Relaxed crystal structures

Y23CuAl8O48 (Pm), relaxed in r2SCAN:
{"group": "Pm", "cell": {"a": 10.68, "b": 8.805, "c": 11.092, "beta": 89.92}, "sites": [["Cu", "1a", 0.5088, 0, 0.0208], ["Y", "1a", -0.0003, 0, 0.1056], ["Y", "1a", 0.2453, 0, 0.8947], ["Y", "1a", 0.7556, 0, 0.8922], ["Y", "1b", -0.0004, 0.5, 0.6027], ["Y", "1b", 0.5006, 0.5, 0.6009], ["Y", "1b", 0.251, 0.5, 0.3977], ["Y", "1b", 0.7492, 0.5, 0.3966], ["Y", "2c", 0.0237, 0.1926, 0.395], ["Y", "2c", 0.5201, 0.191, 0.3866], ["Y", "2c", 0.2744, 0.1917, 0.6046], ["Y", "2c", 0.7707, 0.192, 0.6031], ["Y", "2c", 0.0218, 0.3091, 0.895], ["Y", "2c", 0.5219, 0.3112, 0.8915], ["Y", "2c", 0.2726, 0.302, 0.1141], ["Y", "2c", 0.7688, 0.304, 0.1096], ["Al", "1a", 0.2894, 0, 0.3077], ["Al", "1a", 0.7931, 0, 0.31], ["Al", "1a", 0.0414, 0, 0.694], ["Al", "1a", 0.542, 0, 0.6975], ["Al", "1b", 0.2905, 0.5, 0.8062], ["Al", "1b", 0.7916, 0.5, 0.8045], ["Al", "1b", 0.0382, 0.5, 0.1923], ["Al", "1b", 0.5398, 0.5, 0.1925], ["O", "1a", 0.1238, 0, 0.2867], ["O", "1a", 0.6323, 0, 0.3055], ["O", "1a", 0.3779, 0, 0.7169], ["O", "1a", 0.8773, 0, 0.7136], ["O", "1b", 0.1268, 0.5, 0.787], ["O", "1b", 0.627, 0.5, 0.7864], ["O", "1b", 0.3763, 0.5, 0.2122], ["O", "1b", 0.8731, 0.5, 0.2096], ["O", "1a", 0.3547, 0, 0.4581], ["O", "1a", 0.8621, 0, 0.4562], ["O", "1a", 0.1078, 0, 0.5471], ["O", "1a", 0.6096, 0, 0.5528], ["O", "1b", 0.3573, 0.5, 0.9533], ["O", "1b", 0.8527, 0.5, 0.9533], ["O", "1b", 0.1013, 0.5, 0.044], ["O", "1b", 0.6036, 0.5, 0.0435], ["O", "2c", 0.3586, 0.1655, 0.2519], ["O", "2c", 0.8731, 0.1532, 0.2384], ["O", "2c", 0.1225, 0.153, 0.7633], ["O", "2c", 0.6237, 0.1542, 0.7655], ["O", "2c", 0.3732, 0.3455, 0.7407], ["O", "2c", 0.8725, 0.346, 0.7373], ["O", "2c", 0.1194, 0.3478, 0.261], ["O", "2c", 0.6224, 0.3481, 0.2596], ["O", "2c", 0.1383, 0.1607, 0.0148], ["O", "2c", 0.63, 0.149, 0.0169], ["O", "2c", 0.3934, 0.1499, 0.9868], ["O", "2c", 0.8843, 0.1612, 0.9856], ["O", "2c", 0.1374, 0.3395, 0.5162], ["O", "2c", 0.6365, 0.3395, 0.5131], ["O", "2c", 0.3872, 0.3411, 0.4869], ["O", "2c", 0.8869, 0.34, 0.4835]]}

Y23AgAl8O48 (Pm), relaxed in r2SCAN:
{"group": "Pm", "cell": {"a": 10.711, "b": 8.84, "c": 11.071, "beta": 89.9}, "sites": [["Ag", "1a", 0.506, 0, 0.0284], ["Y", "1a", -0.0003, 0, 0.1058], ["Y", "1a", 0.2425, 0, 0.8944], ["Y", "1a", 0.7568, 0, 0.8924], ["Y", "1b", -0.0005, 0.5, 0.6027], ["Y", "1b", 0.5001, 0.5, 0.5994], ["Y", "1b", 0.2506, 0.5, 0.3983], ["Y", "1b", 0.7491, 0.5, 0.3971], ["Y", "2c", 0.0239, 0.1921, 0.3958], ["Y", "2c", 0.5204, 0.1913, 0.3849], ["Y", "2c", 0.2751, 0.1916, 0.6041], ["Y", "2c", 0.77, 0.1921, 0.6033], ["Y", "2c", 0.0221, 0.3086, 0.8946], ["Y", "2c", 0.5226, 0.3134, 0.8906], ["Y", "2c", 0.2706, 0.3047, 0.1134], ["Y", "2c", 0.7725, 0.3062, 0.1101], ["Al", "1a", 0.29, 0, 0.3056], ["Al", "1a", 0.7934, 0, 0.31], ["Al", "1a", 0.041, 0, 0.6935], ["Al", "1a", 0.5418, 0, 0.6975], ["Al", "1b", 0.2907, 0.5, 0.8048], ["Al", "1b", 0.7921, 0.5, 0.8049], ["Al", "1b", 0.0389, 0.5, 0.1944], ["Al", "1b", 0.5403, 0.5, 0.1915], ["O", "1a", 0.1244, 0, 0.287], ["O", "1a", 0.6327, 0, 0.3036], ["O", "1a", 0.3777, 0, 0.7166], ["O", "1a", 0.8773, 0, 0.7139], ["O", "1b", 0.127, 0.5, 0.7872], ["O", "1b", 0.6279, 0.5, 0.785], ["O", "1b", 0.3769, 0.5, 0.2122], ["O", "1b", 0.8747, 0.5, 0.212], ["O", "1a", 0.3549, 0, 0.4563], ["O", "1a", 0.8615, 0, 0.4568], ["O", "1a", 0.1075, 0, 0.5465], ["O", "1a", 0.6095, 0, 0.5524], ["O", "1b", 0.3567, 0.5, 0.9523], ["O", "1b", 0.8537, 0.5, 0.9541], ["O", "1b", 0.1019, 0.5, 0.0457], ["O", "1b", 0.6033, 0.5, 0.0421], ["O", "2c", 0.36, 0.1639, 0.2481], ["O", "2c", 0.8738, 0.1529, 0.239], ["O", "2c", 0.1221, 0.1524, 0.763], ["O", "2c", 0.6234, 0.1535, 0.7657], ["O", "2c", 0.3737, 0.3468, 0.7384], ["O", "2c", 0.8725, 0.3463, 0.7377], ["O", "2c", 0.1196, 0.3482, 0.2627], ["O", "2c", 0.6233, 0.3488, 0.259], ["O", "2c", 0.1365, 0.1607, 0.0157], ["O", "2c", 0.6364, 0.1595, 0.0166], ["O", "2c", 0.3853, 0.1619, 0.9822], ["O", "2c", 0.8856, 0.1609, 0.9851], ["O", "2c", 0.1375, 0.3394, 0.5173], ["O", "2c", 0.6363, 0.3391, 0.5128], ["O", "2c", 0.3871, 0.3406, 0.485], ["O", "2c", 0.8869, 0.3398, 0.4838]]}

Y23AgAl8O48 (P1), relaxed in r2SCAN:
{"group": "P1", "cell": {"a": 10.693, "b": 8.813, "c": 11.066, "alpha": 90.89, "beta": 90.46, "gamma": 90.16}, "sites": [["Ag", "1a", 0.5083, 0.2409, 0.3743], ["Y", "1a", 0.0008, 0.0034, 0.1038], ["Y", "1a", 0.5052, 0.0049, 0.1092], ["Y", "1a", 0.2509, -0.0006, 0.8994], ["Y", "1a", 0.7497, -0.0001, 0.8966], ["Y", "1a", -0.0023, 0.4996, 0.6031], ["Y", "1a", 0.4978, 0.5, 0.6036], ["Y", "1a", 0.2467, 0.503, 0.3958], ["Y", "1a", 0.75, 0.5031, 0.3907], ["Y", "1a", 0.0193, 0.1969, 0.3931], ["Y", "1a", 0.021, 0.8134, 0.3962], ["Y", "1a", 0.5234, 0.8208, 0.4008], ["Y", "1a", 0.271, 0.1805, 0.6055], ["Y", "1a", 0.2708, 0.8026, 0.6078], ["Y", "1a", 0.7655, 0.1816, 0.5977], ["Y", "1a", 0.7693, 0.7993, 0.6104], ["Y", "1a", 0.022, 0.3051, 0.8909], ["Y", "1a", 0.0222, 0.6911, 0.8951], ["Y", "1a", 0.5201, 0.3049, 0.8919], ["Y", "1a", 0.5221, 0.6916, 0.8978], ["Y", "1a", 0.2709, 0.3147, 0.1051], ["Y", "1a", 0.2734, 0.6998, 0.1091], ["Y", "1a", 0.7765, 0.312, 0.1006], ["Y", "1a", 0.7725, 0.6992, 0.1074], ["Al", "1a", 0.2921, 0.0046, 0.315], ["Al", "1a", 0.7888, 0.0094, 0.3043], ["Al", "1a", 0.038, -0.0032, 0.6956], ["Al", "1a", 0.5409, -0.009, 0.6974], ["Al", "1a", 0.2894, 0.4965, 0.8049], ["Al", "1a", 0.7898, 0.4931, 0.8041], ["Al", "1a", 0.0413, 0.5061, 0.1939], ["Al", "1a", 0.5417, 0.5098, 0.1901], ["O", "1a", 0.1286, 0.0078, 0.2879], ["O", "1a", 0.6263, 1.004, 0.286], ["O", "1a", 0.3774, -0.0047, 0.7186], ["O", "1a", 0.874, -0.0024, 0.7122], ["O", "1a", 0.1254, 0.4983, 0.786], ["O", "1a", 0.6257, 0.495, 0.7835], ["O", "1a", 0.3783, 0.5055, 0.2131], ["O", "1a", 0.8781, 0.5077, 0.2124], ["O", "1a", 0.3407, 0.9832, 0.4659], ["O", "1a", 0.8551, 0.0111, 0.4522], ["O", "1a", 0.0987, -0.0036, 0.547], ["O", "1a", 0.6122, 0.9726, 0.5547], ["O", "1a", 0.3516, 0.4971, 0.9544], ["O", "1a", 0.8541, 0.4956, 0.9531], ["O", "1a", 0.1047, 0.5025, 0.0458], ["O", "1a", 0.6021, 0.5113, 0.0408], ["O", "1a", 0.3741, 0.1651, 0.252], ["O", "1a", 0.3749, 0.8581, 0.2396], ["O", "1a", 0.8732, 0.1593, 0.2353], ["O", "1a", 0.8738, 0.8547, 0.2383], ["O", "1a", 0.1236, 0.1495, 0.7626], ["O", "1a", 0.1201, 0.8446, 0.7635], ["O", "1a", 0.6211, 0.1511, 0.7585], ["O", "1a", 0.6227, 0.8417, 0.7698], ["O", "1a", 0.3705, 0.3427, 0.7361], ["O", "1a", 0.3728, 0.6481, 0.7386], ["O", "1a", 0.8701, 0.3398, 0.7344], ["O", "1a", 0.8721, 0.6465, 0.739], ["O", "1a", 0.121, 0.3528, 0.262], ["O", "1a", 0.1246, 0.6592, 0.2631], ["O", "1a", 0.6307, 0.3558, 0.2468], ["O", "1a", 0.6232, 0.6609, 0.2631], ["O", "1a", 0.1374, 0.1629, 0.0157], ["O", "1a", 0.1374, 0.8416, 0.0171], ["O", "1a", 0.6381, 0.1643, 0.0121], ["O", "1a", 0.6375, 0.8453, 0.0194], ["O", "1a", 0.3874, 0.1629, 0.9919], ["O", "1a", 0.388, 0.8408, 0.9873], ["O", "1a", 0.8891, 0.1592, 0.9822], ["O", "1a", 0.887, 0.8395, 0.9841], ["O", "1a", 0.1375, 0.3383, 0.5171], ["O", "1a", 0.1344, 0.6581, 0.5151], ["O", "1a", 0.6255, 0.3287, 0.4972], ["O", "1a", 0.6365, 0.6492, 0.5166], ["O", "1a", 0.3802, 0.3325, 0.4847], ["O", "1a", 0.3878, 0.6573, 0.4851], ["O", "1a", 0.8802, 0.3424, 0.4843], ["O", "1a", 0.8863, 0.6641, 0.483]]}

Y23CuAl8O48 (P1), relaxed in r2SCAN:
{"group": "P1", "cell": {"a": 10.675, "b": 8.804, "c": 11.048, "alpha": 90.8, "beta": 90.48, "gamma": 90.5}, "sites": [["Cu", "1a", 0.5027, 0.2732, 0.3701], ["Y", "1a", 0.0017, 0.0048, 0.1043], ["Y", "1a", 0.5081, 0.0052, 0.1112], ["Y", "1a", 0.2514, 0.0009, 0.8999], ["Y", "1a", 0.7503, -0.0007, 0.8954], ["Y", "1a", 0.9971, 0.4989, 0.6035], ["Y", "1a", 0.4977, 0.499, 0.6024], ["Y", "1a", 0.2459, 0.5019, 0.3961], ["Y", "1a", 0.7495, 0.5044, 0.3913], ["Y", "1a", 0.0186, 0.1964, 0.3939], ["Y", "1a", 0.0238, 0.8139, 0.3968], ["Y", "1a", 0.524, 0.8219, 0.4002], ["Y", "1a", 0.2723, 0.1791, 0.6042], ["Y", "1a", 0.2714, 0.8017, 0.6087], ["Y", "1a", 0.7607, 0.182, 0.5942], ["Y", "1a", 0.7706, 0.8006, 0.6096], ["Y", "1a", 0.0214, 0.3059, 0.8906], ["Y", "1a", 0.0221, 0.6917, 0.8956], ["Y", "1a", 0.5194, 0.304, 0.8915], ["Y", "1a", 0.5214, 0.691, 0.8978], ["Y", "1a", 0.2712, 0.3157, 0.1062], ["Y", "1a", 0.2726, 0.704, 0.1114], ["Y", "1a", 0.7743, 0.3089, 0.1016], ["Y", "1a", 0.7725, 0.6987, 0.1079], ["Al", "1a", 0.2969, 0.0145, 0.3181], ["Al", "1a", 0.7907, 0.0034, 0.3037], ["Al", "1a", 0.0378, 0.9984, 0.6956], ["Al", "1a", 0.5406, 0.9905, 0.6968], ["Al", "1a", 0.2893, 0.4958, 0.8045], ["Al", "1a", 0.7892, 0.4932, 0.8041], ["Al", "1a", 0.04, 0.5058, 0.1939], ["Al", "1a", 0.5388, 0.5057, 0.19], ["O", "1a", 0.1326, 0.013, 0.2888], ["O", "1a", 0.6312, -0.014, 0.2804], ["O", "1a", 0.3773, 0.9956, 0.72], ["O", "1a", 0.8733, 1.0005, 0.7115], ["O", "1a", 0.1251, 0.4991, 0.786], ["O", "1a", 0.6248, 0.4953, 0.7835], ["O", "1a", 0.3758, 0.51, 0.2133], ["O", "1a", 0.8759, 0.5045, 0.2127], ["O", "1a", 0.3423, 0.9817, 0.4685], ["O", "1a", 0.8552, 0.0086, 0.4526], ["O", "1a", 0.099, 0.9973, 0.5469], ["O", "1a", 0.6126, 0.9728, 0.5542], ["O", "1a", 0.3525, 0.4951, 0.9539], ["O", "1a", 0.8533, 0.4959, 0.9535], ["O", "1a", 0.1039, 0.5046, 0.046], ["O", "1a", 0.6032, 0.5043, 0.0427], ["O", "1a", 0.3823, 0.1787, 0.2607], ["O", "1a", 0.3748, 0.8664, 0.2398], ["O", "1a", 0.8722, 0.1573, 0.2357], ["O", "1a", 0.8795, 0.8517, 0.2384], ["O", "1a", 0.1241, 0.151, 0.7627], ["O", "1a", 0.1195, 0.8458, 0.7636], ["O", "1a", 0.6201, 0.1525, 0.7563], ["O", "1a", 0.6225, 0.842, 0.7695], ["O", "1a", 0.3702, 0.3431, 0.7343], ["O", "1a", 0.3732, 0.6482, 0.7387], ["O", "1a", 0.8682, 0.3401, 0.7337], ["O", "1a", 0.8722, 0.6472, 0.739], ["O", "1a", 0.1195, 0.3527, 0.2619], ["O", "1a", 0.1242, 0.6587, 0.2641], ["O", "1a", 0.6148, 0.3411, 0.2498], ["O", "1a", 0.6238, 0.6524, 0.2638], ["O", "1a", 0.1373, 0.1649, 0.0153], ["O", "1a", 0.1372, 0.8436, 0.0177], ["O", "1a", 0.6385, 0.1623, 0.0096], ["O", "1a", 0.6377, 0.8428, 0.0189], ["O", "1a", 0.3874, 0.1634, 0.995], ["O", "1a", 0.3883, 0.8409, 0.9875], ["O", "1a", 0.8884, 0.1607, 0.9838], ["O", "1a", 0.8871, 0.8406, 0.9839], ["O", "1a", 0.1383, 0.3382, 0.5175], ["O", "1a", 0.1347, 0.6575, 0.5158], ["O", "1a", 0.6188, 0.331, 0.4867], ["O", "1a", 0.6369, 0.6503, 0.5172], ["O", "1a", 0.3841, 0.3255, 0.4786], ["O", "1a", 0.3876, 0.655, 0.4851], ["O", "1a", 0.8785, 0.3418, 0.484], ["O", "1a", 0.8869, 0.6636, 0.4826]]}

Y23Al8RhO48 (P1), relaxed in r2SCAN:
{"group": "P1", "cell": {"a": 10.653, "b": 8.807, "c": 11.068, "alpha": 91.02, "beta": 89.72, "gamma": 90.43}, "sites": [["Rh", "1a", 0.5084, 0.2093, 0.3726], ["Y", "1a", -0.0007, 0.0043, 0.104], ["Y", "1a", 0.5012, 0.0061, 0.1055], ["Y", "1a", 0.2502, 0.0003, 0.8964], ["Y", "1a", 0.7506, -0.003, 0.8975], ["Y", "1a", -0.0001, 0.4983, 0.6031], ["Y", "1a", 0.4997, 0.4954, 0.5973], ["Y", "1a", 0.2494, 0.507, 0.3923], ["Y", "1a", 0.7483, 0.493, 0.3962], ["Y", "1a", 0.0235, 0.1984, 0.3925], ["Y", "1a", 0.0206, 0.813, 0.3968], ["Y", "1a", 0.528, 0.8226, 0.401], ["Y", "1a", 0.28, 0.1881, 0.5972], ["Y", "1a", 0.2708, 0.799, 0.6136], ["Y", "1a", 0.7668, 0.1803, 0.5987], ["Y", "1a", 0.7713, 0.795, 0.613], ["Y", "1a", 0.0219, 0.3043, 0.8903], ["Y", "1a", 0.0222, 0.6902, 0.8962], ["Y", "1a", 0.5225, 0.3028, 0.8897], ["Y", "1a", 0.5224, 0.6874, 0.8997], ["Y", "1a", 0.272, 0.3149, 0.1017], ["Y", "1a", 0.2703, 0.7022, 0.1092], ["Y", "1a", 0.7715, 0.3105, 0.1033], ["Y", "1a", 0.771, 0.6969, 0.1103], ["Al", "1a", 0.296, 0.0116, 0.3073], ["Al", "1a", 0.7893, 0.0154, 0.3074], ["Al", "1a", 0.043, -0.0025, 0.6934], ["Al", "1a", 0.5431, 0.9865, 0.6978], ["Al", "1a", 0.2917, 0.494, 0.8032], ["Al", "1a", 0.791, 0.4912, 0.806], ["Al", "1a", 0.0389, 0.5047, 0.1936], ["Al", "1a", 0.5362, 0.5084, 0.1976], ["O", "1a", 0.1314, 0.0069, 0.2886], ["O", "1a", 0.6243, 0.0233, 0.2902], ["O", "1a", 0.3783, -0.0056, 0.7117], ["O", "1a", 0.8785, -0.0062, 0.7119], ["O", "1a", 0.1275, 0.4976, 0.7857], ["O", "1a", 0.6269, 0.494, 0.7855], ["O", "1a", 0.372, 0.5109, 0.2102], ["O", "1a", 0.8743, 0.5042, 0.214], ["O", "1a", 0.3705, 0.0278, 0.4513], ["O", "1a", 0.8608, 0.0116, 0.4524], ["O", "1a", 0.1123, -0.0067, 0.5458], ["O", "1a", 0.6187, 0.9647, 0.5568], ["O", "1a", 0.355, 0.4935, 0.9515], ["O", "1a", 0.853, 0.4943, 0.955], ["O", "1a", 0.1035, 0.5044, 0.045], ["O", "1a", 0.6038, 0.502, 0.0498], ["O", "1a", 0.3755, 0.1639, 0.2356], ["O", "1a", 0.3754, 0.8556, 0.2414], ["O", "1a", 0.8734, 0.1645, 0.2374], ["O", "1a", 0.8689, 0.8582, 0.2392], ["O", "1a", 0.127, 0.1511, 0.7603], ["O", "1a", 0.1211, 0.8445, 0.7639], ["O", "1a", 0.6233, 0.1454, 0.761], ["O", "1a", 0.6229, 0.8386, 0.7725], ["O", "1a", 0.3747, 0.3433, 0.7303], ["O", "1a", 0.374, 0.6477, 0.7384], ["O", "1a", 0.8718, 0.3381, 0.7362], ["O", "1a", 0.8744, 0.6446, 0.741], ["O", "1a", 0.1213, 0.3538, 0.2603], ["O", "1a", 0.1199, 0.6605, 0.2618], ["O", "1a", 0.6108, 0.3513, 0.2657], ["O", "1a", 0.6228, 0.6597, 0.2657], ["O", "1a", 0.1363, 0.1634, 0.0143], ["O", "1a", 0.1361, 0.8436, 0.0167], ["O", "1a", 0.6367, 0.1624, 0.0132], ["O", "1a", 0.6364, 0.8413, 0.0219], ["O", "1a", 0.3868, 0.161, 0.9839], ["O", "1a", 0.3867, 0.8407, 0.9852], ["O", "1a", 0.8869, 0.1603, 0.985], ["O", "1a", 0.8866, 0.839, 0.9856], ["O", "1a", 0.1419, 0.3395, 0.5153], ["O", "1a", 0.1352, 0.6599, 0.5152], ["O", "1a", 0.6261, 0.3131, 0.5044], ["O", "1a", 0.638, 0.646, 0.5167], ["O", "1a", 0.39, 0.3461, 0.4637], ["O", "1a", 0.3884, 0.6693, 0.4843], ["O", "1a", 0.8845, 0.3411, 0.4856], ["O", "1a", 0.887, 0.6605, 0.4838]]}
